Relaxed surfaces of Li3N4In4 (R3m)

Miller indices refer to the conventional cell with roughly a = 3.4 Å, c = 89.0 Å. A slab's termination, or an adsorbate's site, needn't be the most stable one. Unless it was free, the lattice is the bulk crystal's, which may come from another functional.

A (01-15) slab (32 In, 24 Li and 32 N atoms), relaxed in r2SCAN with the first 47 atoms held:
88
Lattice="3.4236 0 0 1.7118 30.1484 0 0 0 29.3302" pbc="T T F"
N 1.712 25.688 11.588
Li 1.712 15.448 11.89
In 3.424 10.638 12.093
N 1.712 17.501 12.231
In 1.712 29.728 12.259
Li 1.712 7.341 12.547
N 3.424 1.631 12.6
In 3.424 13.406 12.553
Li 3.424 26.359 12.701
N 1.712 9.399 12.889
N 1.712 22.247 13.02
N 3.424 28.51 13.058
N 3.424 6.377 13.388
In 3.424 18.42 13.386
In 1.712 24.302 13.361
In 1.712 2.371 13.725
Li 3.424 8.437 13.731
N 1.712 14.317 13.706
In 3.424 21.188 13.846
Li 1.712 27.576 13.905
Li 1.712 16.382 14.049
In 1.712 5.139 14.184
N 3.424 25.202 14.512
Li 3.424 14.962 14.815
In 1.712 10.152 15.018
N 3.424 17.015 15.156
In 3.424 29.242 15.184
N 1.712 1.145 15.525
Li 3.424 6.855 15.472
In 1.712 12.92 15.477
Li 1.712 25.873 15.626
N 3.424 8.913 15.813
N 3.424 21.761 15.945
N 1.712 28.024 15.983
N 1.712 5.891 16.313
In 1.712 17.934 16.311
In 3.424 23.816 16.286
In 3.424 1.885 16.649
N 3.424 13.831 16.631
Li 1.712 7.951 16.656
In 1.712 20.702 16.77
Li 3.424 27.09 16.83
Li 3.424 15.896 16.974
In 3.424 4.653 17.109
N 1.712 24.716 17.437
Li 1.712 14.476 17.74
In 3.424 9.667 17.942
N 1.712 23.305 6.929
In 1.712 25.316 7.415
In 3.424 22.47 7.758
N 3.424 26.227 8.459
Li 1.712 27.532 8.884
In 1.712 11.05 9.214
In 1.712 0.193 9.509
Li 3.424 7.7 9.533
N 1.712 2.188 9.619
In 1.712 13.952 9.655
N 3.424 9.916 9.914
N 3.424 22.866 9.946
N 1.712 29.064 10.112
In 3.424 25.063 10.334
N 1.712 6.952 10.515
In 3.424 2.908 10.656
N 3.424 14.787 10.731
Li 1.712 8.832 10.834
In 1.712 22.082 10.894
Li 3.424 27.988 10.906
In 3.424 5.695 11.143
Li 3.424 17.077 11.145
N 1.712 16.574 18.075
In 1.712 28.63 18.203
Li 3.424 25.276 18.338
Li 1.712 6.509 18.358
In 3.424 12.413 18.442
N 3.424 0.607 18.57
N 1.712 8.421 18.637
N 3.424 27.391 18.837
N 3.424 5.454 19.28
In 3.424 16.59 19.393
In 1.712 1.465 19.502
Li 3.424 7.696 19.6
N 1.712 13.383 19.561
Li 1.712 26.611 19.577
In 1.712 4.339 19.999
Li 3.424 13.441 20.681
Li 1.712 14.934 20.739
N 3.424 15.872 21.329
In 1.712 16.815 22.693
